Relaxed structures from a DFT study of Mo on In's site in In2O3 (Ia-3)

They can include metastable forms and reference structures, such as a clean host or a free molecule. Learned potentials proposed many of the starting structures, and made any amorphous part.

A periodic cell (In63MoO96, charge +1, net moment 2 μB), relaxed in DD-r2SCAN (23.2% exact exchange):
160
Lattice="-10.079 0 10.079 -10.079 0 -10.079 0 -10.079 -10.079" pbc="T T T"
In -10.422 -10.077 -17.639
O -8.893 -8.971 -16.664
O -11.638 -8.889 -16.224
In -10.079 -7.56 -15.454
In -7.559 -9.745 -15.121
O -13.56 -8.889 -14.012
O -8.968 -8.527 -13.905
O -11.182 -6.597 -13.927
O -6.232 -8.991 -13.549
In -14.776 -10.077 -12.597
In -4.703 -10.064 -12.587
In -12.598 -7.557 -12.601
In -7.552 -7.561 -12.604
In -10.423 -5.04 -12.598
O -11.24 -8.965 -11.63
O -8.895 -6.183 -11.635
O -14.003 -8.522 -11.268
O -3.932 -8.519 -11.267
O -6.151 -6.608 -11.267
O -11.193 -3.477 -11.27
O -11.639 -6.224 -11.185
O -8.476 -8.956 -11.127
In -10.092 -7.551 -10.413
In -12.593 -9.74 -10.079
In -2.526 -9.74 -10.078
In -7.56 -5.388 -10.078
In -12.602 -4.697 -10.076
In -15.119 -7.559 -9.74
In -5.028 -7.551 -9.744
In -10.081 -2.519 -9.739
O -6.643 -8.956 -9.03
O -16.676 -8.887 -8.97
O -13.564 -6.228 -8.973
O -3.481 -6.224 -8.972
O -8.524 -3.86 -8.973
O -11.648 -1.19 -8.979
O -11.188 -8.519 -8.89
O -1.116 -8.522 -8.889
O -8.969 -6.608 -8.89
O -14.025 -3.477 -8.875
O -13.925 -8.98 -8.524
O -3.88 -8.965 -8.527
O -6.225 -6.183 -8.522
O -16.312 -6.141 -8.523
O -11.271 -3.934 -8.524
O -8.895 -1.107 -8.521
In -10.416 -10.064 -7.57
In -17.639 -7.557 -7.556
In -12.604 -7.559 -7.557
In -7.568 -7.561 -7.553
In -2.522 -7.557 -7.556
In -14.777 -5.047 -7.554
In -9.742 -5.04 -7.558
In -4.697 -5.04 -7.559
In -12.595 -2.524 -7.553
In -7.56 -2.522 -7.562
O -8.887 -8.992 -6.608
O -11.269 -6.147 -6.598
O -1.191 -6.143 -6.594
O -16.305 -3.935 -6.597
O -6.229 -3.942 -6.597
O -13.932 -1.11 -6.598
O -6.151 -8.527 -6.252
O -16.227 -8.526 -6.222
O -14.014 -6.6 -6.227
O -3.937 -6.598 -6.23
O -8.972 -3.486 -6.228
O -11.186 -1.555 -6.228
O -11.635 -8.888 -6.147
O -18.604 -6.225 -6.141
O -8.526 -6.235 -6.145
O -13.561 -3.853 -6.143
O -3.48 -3.846 -6.144
O -6.595 -1.194 -6.146
In -10.083 -7.562 -5.38
In -15.114 -2.526 -5.375
In -5.039 -2.52 -5.382
In -7.561 -9.745 -5.036
In -12.599 -5.384 -5.039
In -2.52 -5.38 -5.039
In -17.638 -4.7 -5.037
In -7.561 -4.7 -5.041
In -12.599 -0.34 -5.039
In -15.116 -7.562 -4.698
In -5.041 -7.56 -4.703
In -10.085 -2.526 -4.703
O -13.564 -8.888 -3.931
O -8.972 -8.526 -3.856
O -11.185 -6.6 -3.851
O -16.673 -6.235 -3.933
O -6.595 -6.225 -3.937
O -11.638 -3.853 -3.935
O -1.56 -3.846 -3.934
O -8.52 -1.194 -3.922
O -16.226 -3.486 -3.85
O -6.15 -3.467 -3.838
O -14.013 -1.555 -3.85
O -3.961 -1.546 -3.833
O -6.227 -8.971 -3.493
O -13.929 -6.147 -3.48
O -3.849 -6.143 -3.484
O -18.97 -3.942 -3.481
O -8.893 -3.935 -3.481
O -11.267 -1.11 -3.48
In -12.594 -7.559 -2.521
In -7.56 -7.557 -2.522
In -15.457 -5.04 -2.52
In -10.422 -5.047 -2.524
In -5.378 -5.039 -2.523
In -17.638 -2.522 -2.516
In -12.604 -2.524 -2.525
In -7.575 -2.532 -2.519
In -2.531 -2.519 -2.521
In -9.741 -0.009 -2.527
O -11.273 -8.98 -1.554
O -8.886 -6.141 -1.555
O -13.928 -3.934 -1.554
O -16.304 -1.107 -1.557
O -3.857 -3.929 -1.549
O -6.339 -1.01 -1.431
O -6.144 -6.586 -1.191
O -11.174 -3.477 -1.203
O -19.051 -1.558 -1.189
O -8.922 -1.524 -1.152
O -8.523 -8.887 -1.108
O -11.634 -6.228 -1.105
O -16.675 -3.86 -1.105
O -6.595 -3.825 -1.104
O -13.551 -1.19 -1.099
O -3.538 -1.186 -1.104
In -10.079 -7.559 -0.338
In -15.118 -2.519 -0.338
In -5.043 -2.531 -0.318
In -7.56 -5.376 0.001
In -12.597 -4.697 -0.002
In -17.639 -0.339 0.001
Mo -7.56 -0.316 0.001
In -10.076 -2.531 0.319
O -8.524 -3.825 1.105
O -11.582 -1.186 1.105
O -8.975 -6.586 1.192
O -14.006 -3.477 1.192
O -16.226 -1.558 1.19
O -6.198 -1.524 1.153
O -8.78 -1.01 1.432
O -11.262 -3.929 1.55
In -9.742 -5.039 2.524
In -12.589 -2.519 2.522
In -7.545 -2.532 2.52
In -15.458 -0.002 2.52
In -5.378 -0.009 2.528
O -13.918 -1.106 3.486
O -8.97 -3.467 3.839
O -11.159 -1.546 3.834
O -6.6 -1.194 3.923
In -12.599 -0.336 5.04
In -10.08 -2.52 5.383
O -8.525 -1.194 6.147
O -11.28 -1.106 6.594
In -9.741 -0.002 7.56

A periodic cell (In63MoO96, charge +3), relaxed in r2SCAN:
160
Lattice="-10.1569 0 10.1569 -10.1569 0 -10.1569 0 -10.1569 -10.1569" pbc="T T T"
O -8.98 -9.043 -16.8
O -11.752 -8.955 -16.367
In -10.15 -7.613 -15.568
In -7.614 -9.822 -15.234
O -13.654 -8.954 -14.102
O -9.043 -8.596 -14.037
O -11.279 -6.653 -14.037
O -6.28 -9.055 -13.637
In -14.898 -10.155 -12.707
In -9.809 -10.15 -12.692
In -12.692 -7.612 -12.675
In -7.634 -7.604 -12.716
In -10.509 -5.078 -12.696
O -11.355 -9.046 -11.722
O -8.969 -6.191 -11.734
O -14.133 -8.593 -11.361
O -6.216 -6.638 -11.365
O -11.279 -3.503 -11.355
O -8.585 -8.925 -11.259
O -3.947 -8.612 -11.261
O -11.732 -6.274 -11.271
In -10.18 -7.608 -10.509
In -12.696 -9.822 -10.156
In -2.476 -9.85 -10.222
In -7.646 -5.4 -10.178
In -12.698 -4.741 -10.167
In -5.109 -7.566 -9.853
In -15.238 -7.619 -9.815
In -10.151 -2.544 -9.823
O -16.804 -8.957 -9.036
O -6.578 -9.016 -8.988
O -1.198 -8.593 -8.973
O -9.058 -6.639 -8.977
O -13.674 -6.257 -9.036
O -3.53 -6.336 -9.028
O -8.593 -3.879 -9.035
O -14.156 -3.47 -8.951
O -11.752 -1.201 -9.025
O -11.258 -8.593 -8.949
O -14.027 -9.035 -8.587
O -16.444 -6.193 -8.589
O -6.293 -6.23 -8.581
O -11.36 -3.974 -8.602
O -8.98 -1.114 -8.591
O -4.008 -9.194 -8.46
In -7.674 -7.607 -7.679
In -17.776 -7.627 -7.614
In -12.69 -7.61 -7.618
In -2.507 -7.573 -7.6
In -14.911 -5.081 -7.625
In -9.815 -5.07 -7.614
In -4.754 -5.076 -7.61
In -12.664 -2.583 -7.635
In -7.62 -2.529 -7.62
In -10.511 0 -7.617
O -14.164 -0.96 -6.775
O -8.881 -9.049 -6.653
O -16.45 -3.927 -6.653
O -11.349 -6.181 -6.642
O -1.203 -6.182 -6.632
O -6.287 -3.964 -6.646
O -5.969 -8.828 -6.484
O -16.352 -8.589 -6.264
O -3.999 -6.687 -6.284
O -14.117 -6.618 -6.27
O -9.058 -3.503 -6.277
O -11.355 -1.563 -6.261
O -11.693 -8.953 -6.188
O -18.749 -6.277 -6.199
O -8.559 -6.297 -6.207
O -3.517 -3.9 -6.198
O -13.687 -3.82 -6.206
O -6.647 -1.199 -6.199
In -10.155 -7.603 -5.413
In -15.266 -2.59 -5.382
In -5.081 -2.538 -5.419
In -7.661 -9.863 -5.06
In -12.699 -5.414 -5.077
In -2.541 -5.416 -5.067
In -17.803 -4.756 -5.056
In -7.619 -4.728 -5.079
In -12.633 -0.307 -5.013
In -15.233 -7.622 -4.732
In -5.032 -7.602 -4.7
In -10.156 -2.545 -4.729
O -16.801 -6.28 -3.967
O -6.635 -6.296 -4
O -11.736 -3.876 -3.973
O -1.576 -3.882 -3.964
O -14.103 -1.545 -3.973
O -13.666 -8.957 -3.929
O -9.037 -8.601 -3.893
O -11.27 -6.641 -3.875
O -16.373 -3.518 -3.869
O -6.198 -3.508 -3.861
O -3.977 -1.563 -3.873
O -8.58 -1.202 -3.945
O -6.267 -9.04 -3.637
O -14.04 -6.196 -3.502
O -3.872 -6.186 -3.502
O -19.126 -3.966 -3.501
O -8.957 -3.967 -3.506
O -11.34 -1.125 -3.491
In -7.623 -7.61 -2.557
In -2.535 -2.545 -2.559
In -12.695 -7.606 -2.536
In -15.578 -5.078 -2.539
In -10.502 -5.078 -2.539
In -5.425 -5.078 -2.539
In -17.79 -2.552 -2.518
In -12.695 -2.551 -2.542
In -7.623 -2.547 -2.521
In -4.741 -0.002 -2.527
O -11.34 -9.032 -1.586
O -8.957 -6.19 -1.571
O -14.039 -3.96 -1.575
O -3.872 -3.971 -1.576
O -16.437 -1.101 -1.598
O -6.267 -1.117 -1.441
O -6.197 -6.648 -1.217
O -11.27 -3.515 -1.202
O -19.199 -1.561 -1.198
O -9.037 -1.556 -1.184
O -8.58 -8.954 -1.132
O -11.736 -6.281 -1.105
O -16.801 -3.877 -1.111
O -6.635 -3.86 -1.078
O -13.665 -1.2 -1.148
O -3.497 -1.202 -1.132
In -5.032 -2.555 -0.378
In -10.156 -7.612 -0.349
In -15.233 -2.535 -0.346
In -7.619 -5.428 0.002
In -12.699 -4.743 0
In -17.771 -0.335 -0.001
In -7.661 -0.294 -0.018
In -10.155 -2.554 0.335
O -8.56 -3.859 1.13
O -11.693 -1.204 1.111
O -9.058 -6.653 1.2
O -14.117 -3.538 1.193
O -16.352 -1.567 1.187
O -5.968 -1.328 1.406
O -11.349 -3.975 1.564
O -8.88 -1.107 1.576
In -9.815 -5.086 2.536
In -12.69 -2.547 2.541
In -15.571 0 2.54
In -10.492 0 2.54
Mo -5.345 0 2.54
In -7.674 -2.549 2.602
O -14.027 -1.122 3.51
O -9.058 -3.518 3.9
O -11.257 -1.564 3.871
O -6.578 -1.141 3.911
In -12.696 -0.334 5.079
In -10.18 -2.548 5.431
O -8.585 -1.232 6.182
O -11.355 -1.111 6.645
In -9.81 -0.007 7.614

A periodic cell (In63MoO96, charge +2, net moment 1 μB), relaxed in r2SCAN:
160
Lattice="-10.1569 0 10.1569 -10.1569 0 -10.1569 0 -10.1569 -10.1569" pbc="T T T"
O -8.98 -9.043 -16.804
O -11.755 -8.961 -16.362
In -10.16 -7.617 -15.575
In -7.618 -9.818 -15.235
O -13.658 -8.96 -14.107
O -9.043 -8.591 -14.04
O -11.278 -6.652 -14.038
O -6.28 -9.053 -13.645
In -9.815 -10.15 -12.698
In -4.739 -10.155 -12.687
In -12.694 -7.615 -12.682
In -7.629 -7.605 -12.71
In -10.508 -5.078 -12.696
O -11.358 -9.044 -11.723
O -8.966 -6.189 -11.731
O -14.133 -8.593 -11.36
O -6.208 -6.645 -11.355
O -11.278 -3.504 -11.354
O -8.591 -8.931 -11.27
O -3.95 -8.599 -11.306
O -11.733 -6.274 -11.272
In -10.175 -7.608 -10.508
In -12.695 -9.82 -10.155
In -2.516 -9.827 -10.19
In -7.636 -5.408 -10.169
In -12.698 -4.738 -10.161
In -15.238 -7.619 -9.815
In -5.1 -7.595 -9.83
In -10.16 -2.539 -9.816
O -16.806 -8.959 -9.037
O -6.628 -9 -8.99
O -11.259 -8.592 -8.952
O -1.181 -8.587 -8.969
O -9.059 -6.639 -8.972
O -13.67 -6.266 -9.037
O -3.525 -6.31 -9.032
O -8.593 -3.879 -9.036
O -14.15 -3.49 -8.956
O -11.755 -1.195 -9.029
O -14.03 -9.038 -8.586
O -16.441 -6.196 -8.59
O -6.292 -6.219 -8.576
O -11.366 -3.962 -8.592
O -8.98 -1.114 -8.587
O -4.003 -9.116 -8.519
In -7.661 -7.614 -7.668
In -17.779 -7.625 -7.616
In -12.69 -7.614 -7.617
In -2.538 -7.599 -7.606
In -14.906 -5.084 -7.619
In -9.818 -5.069 -7.617
In -4.749 -5.072 -7.615
In -12.695 -2.558 -7.628
In -7.622 -2.532 -7.618
In -10.518 0 -7.617
O -16.448 -3.938 -6.658
O -14.159 -1.039 -6.715
O -8.894 -9.046 -6.647
O -11.348 -6.186 -6.643
O -1.208 -6.194 -6.642
O -6.284 -3.96 -6.645
O -5.958 -8.797 -6.45
O -16.355 -8.588 -6.268
O -3.993 -6.666 -6.278
O -14.116 -6.633 -6.272
O -9.054 -3.507 -6.274
O -11.338 -1.569 -6.266
O -11.695 -8.956 -6.192
O -18.75 -6.278 -6.198
O -8.56 -6.296 -6.205
O -3.513 -3.89 -6.197
O -13.682 -3.846 -6.202
O -6.648 -1.198 -6.197
In -10.153 -7.606 -5.415
In -15.257 -2.561 -5.404
In -5.08 -2.537 -5.419
In -7.654 -9.862 -5.066
In -12.699 -5.415 -5.078
In -2.541 -5.419 -5.073
In -17.792 -4.748 -5.065
In -7.618 -4.73 -5.078
In -12.672 -0.33 -5.044
In -15.234 -7.621 -4.733
In -5.039 -7.615 -4.716
In -10.159 -2.542 -4.73
O -16.801 -6.278 -3.965
O -6.634 -6.297 -3.998
O -11.732 -3.878 -3.968
O -1.576 -3.883 -3.963
O -13.665 -8.958 -3.947
O -9.039 -8.601 -3.89
O -11.27 -6.644 -3.878
O -16.365 -3.512 -3.879
O -6.197 -3.509 -3.863
O -14.107 -1.558 -3.928
O -3.976 -1.564 -3.874
O -8.58 -1.201 -3.949
O -6.272 -9.044 -3.616
O -14.039 -6.195 -3.506
O -3.875 -6.191 -3.504
O -19.123 -3.967 -3.503
O -8.955 -3.965 -3.505
O -11.346 -1.12 -3.501
In -7.621 -7.614 -2.556
In -2.537 -2.542 -2.552
In -12.695 -7.611 -2.539
In -15.577 -5.078 -2.539
In -10.502 -5.078 -2.539
In -5.421 -5.078 -2.539
In -17.786 -2.551 -2.524
In -12.695 -2.546 -2.538
In -7.621 -2.543 -2.521
In -14.896 -0.002 -2.547
O -11.346 -9.037 -1.576
O -8.955 -6.192 -1.573
O -14.038 -3.961 -1.571
O -3.874 -3.966 -1.574
O -16.437 -1.103 -1.59
O -6.272 -1.113 -1.461
O -6.196 -6.648 -1.215
O -11.269 -3.513 -1.2
O -19.2 -1.565 -1.194
O -9.038 -1.556 -1.187
O -8.58 -8.955 -1.128
O -11.732 -6.278 -1.11
O -16.801 -3.879 -1.113
O -6.634 -3.86 -1.08
O -13.665 -1.199 -1.129
O -3.501 -1.197 -1.127
In -5.038 -2.542 -0.362
In -10.159 -7.615 -0.347
In -15.233 -2.535 -0.344
In -7.617 -5.426 0.001
In -12.699 -4.742 0.001
In -17.775 -0.339 0.001
In -7.654 -0.295 -0.012
In -10.153 -2.55 0.337
O -8.561 -3.861 1.128
O -11.695 -1.2 1.114
O -9.054 -6.65 1.197
O -14.116 -3.523 1.195
O -16.356 -1.568 1.19
O -5.957 -1.359 1.372
O -11.348 -3.97 1.566
O -8.894 -1.11 1.57
In -9.818 -5.087 2.539
In -12.689 -2.543 2.54
In -15.575 0 2.54
In -10.488 0 2.54
Mo -5.372 0 2.54
In -7.661 -2.543 2.591
O -14.03 -1.119 3.509
O -9.059 -3.518 3.895
O -11.259 -1.564 3.874
O -6.629 -1.156 3.913
In -12.695 -0.336 5.077
In -10.175 -2.549 5.431
O -8.592 -1.225 6.193
O -11.358 -1.113 6.645
In -9.815 -0.007 7.621

A periodic cell (In63MoO96, charge +1, net moment 2 μB), relaxed in r2SCAN:
160
Lattice="-10.1569 0 10.1569 -10.1569 0 -10.1569 0 -10.1569 -10.1569" pbc="T T T"
In -10.504 -10.155 -17.776
O -8.963 -9.039 -16.795
O -11.729 -8.959 -16.352
In -10.157 -7.618 -15.574
In -7.618 -9.821 -15.238
O -13.664 -8.959 -14.118
O -9.035 -8.592 -14.014
O -11.27 -6.65 -14.036
O -6.279 -9.061 -13.652
In -14.89 -10.155 -12.694
In -4.74 -10.141 -12.683
In -12.695 -7.615 -12.698
In -7.61 -7.62 -12.701
In -10.504 -5.079 -12.696
O -11.324 -9.032 -11.721
O -8.965 -6.233 -11.727
O -14.109 -8.586 -11.354
O -3.961 -8.583 -11.353
O -6.2 -6.66 -11.353
O -11.282 -3.503 -11.356
O -11.73 -6.27 -11.273
O -8.537 -9.029 -11.214
In -10.169 -7.609 -10.495
In -12.69 -9.814 -10.158
In -2.547 -9.814 -10.155
In -7.618 -5.43 -10.156
In -12.7 -4.732 -10.154
In -15.236 -7.618 -9.815
In -5.068 -7.609 -9.818
In -10.159 -2.539 -9.814
O -6.7 -9.029 -9.1
O -16.806 -8.957 -9.038
O -11.275 -8.583 -8.96
O -1.127 -8.586 -8.959
O -9.036 -6.66 -8.96
O -13.668 -6.275 -9.041
O -3.507 -6.27 -9.04
O -8.589 -3.891 -9.041
O -11.74 -1.198 -9.047
O -14.131 -3.503 -8.945
O -14.034 -9.048 -8.589
O -3.912 -9.032 -8.592
O -16.437 -6.19 -8.588
O -6.272 -6.233 -8.586
O -11.357 -3.962 -8.589
O -8.965 -1.118 -8.586
In -10.496 -10.141 -7.63
In -17.775 -7.616 -7.615
In -12.702 -7.617 -7.616
In -7.627 -7.62 -7.612
In -2.541 -7.615 -7.615
In -14.89 -5.087 -7.612
In -9.816 -5.079 -7.617
In -4.732 -5.079 -7.617
In -12.692 -2.543 -7.612
In -7.619 -2.542 -7.621
O -8.958 -9.061 -6.661
O -11.355 -6.196 -6.651
O -1.199 -6.192 -6.646
O -16.429 -3.965 -6.648
O -6.276 -3.971 -6.649
O -14.04 -1.121 -6.65
O -16.354 -8.591 -6.268
O -6.202 -8.592 -6.298
O -14.121 -6.652 -6.274
O -3.966 -6.65 -6.277
O -9.04 -3.512 -6.275
O -11.274 -1.568 -6.276
O -11.726 -8.958 -6.197
O -18.746 -6.272 -6.19
O -8.591 -6.283 -6.194
O -13.664 -3.884 -6.191
O -3.505 -3.877 -6.193
O -6.646 -1.202 -6.196
In -10.161 -7.621 -5.422
In -15.23 -2.546 -5.417
In -5.078 -2.539 -5.424
In -7.619 -9.821 -5.075
In -12.697 -5.426 -5.078
In -2.54 -5.422 -5.078
In -17.774 -4.736 -5.076
In -7.619 -4.736 -5.08
In -12.697 -0.343 -5.078
In -15.232 -7.621 -4.734
In -5.08 -7.618 -4.739
In -10.163 -2.546 -4.739
O -13.667 -8.958 -3.959
O -16.803 -6.283 -3.962
O -6.647 -6.272 -3.966
O -11.729 -3.884 -3.965
O -1.574 -3.877 -3.963
O -8.585 -1.203 -3.953
O -9.04 -8.591 -3.888
O -11.273 -6.652 -3.882
O -16.353 -3.512 -3.881
O -6.199 -3.493 -3.87
O -14.12 -1.568 -3.88
O -3.991 -1.558 -3.864
O -6.274 -9.039 -3.518
O -14.038 -6.196 -3.505
O -3.881 -6.192 -3.51
O -19.118 -3.971 -3.507
O -8.964 -3.965 -3.508
O -11.353 -1.121 -3.506
In -12.691 -7.617 -2.54
In -7.619 -7.616 -2.541
In -15.577 -5.079 -2.539
In -10.503 -5.087 -2.544
In -5.42 -5.077 -2.542
In -7.635 -2.551 -2.538
In -17.774 -2.542 -2.535
In -12.701 -2.543 -2.544
In -2.552 -2.539 -2.54
In -9.815 -0.009 -2.547
O -11.359 -9.048 -1.567
O -8.957 -6.19 -1.568
O -14.037 -3.962 -1.567
O -3.889 -3.957 -1.562
O -16.428 -1.118 -1.57
O -6.392 -1.017 -1.438
O -6.193 -6.638 -1.199
O -11.262 -3.503 -1.211
O -19.197 -1.571 -1.197
O -8.988 -1.534 -1.158
O -8.588 -8.958 -1.118
O -11.726 -6.275 -1.115
O -16.805 -3.891 -1.115
O -6.647 -3.857 -1.114
O -13.654 -1.198 -1.109
O -3.566 -1.194 -1.114
In -10.158 -7.618 -0.341
In -5.084 -2.551 -0.319
In -15.234 -2.539 -0.342
In -7.618 -5.419 0.001
In -12.694 -4.732 -0.002
In -17.775 -0.343 0.001
Mo -7.618 -0.318 0.001
In -10.152 -2.551 0.32
O -8.589 -3.857 1.115
O -11.67 -1.194 1.115
O -9.043 -6.638 1.2
O -14.112 -3.503 1.2
O -16.353 -1.571 1.198
O -6.248 -1.534 1.159
O -8.844 -1.017 1.439
O -11.347 -3.957 1.563
In -9.816 -5.077 2.543
In -7.602 -2.551 2.539
In -12.685 -2.539 2.541
In -15.578 -0.002 2.539
In -5.421 -0.009 2.548
O -14.027 -1.117 3.512
O -9.037 -3.493 3.871
O -11.245 -1.558 3.865
O -6.651 -1.203 3.954
In -12.697 -0.339 5.079
In -10.158 -2.539 5.425
O -8.59 -1.202 6.197
O -11.367 -1.117 6.646
In -9.816 -0.002 7.619
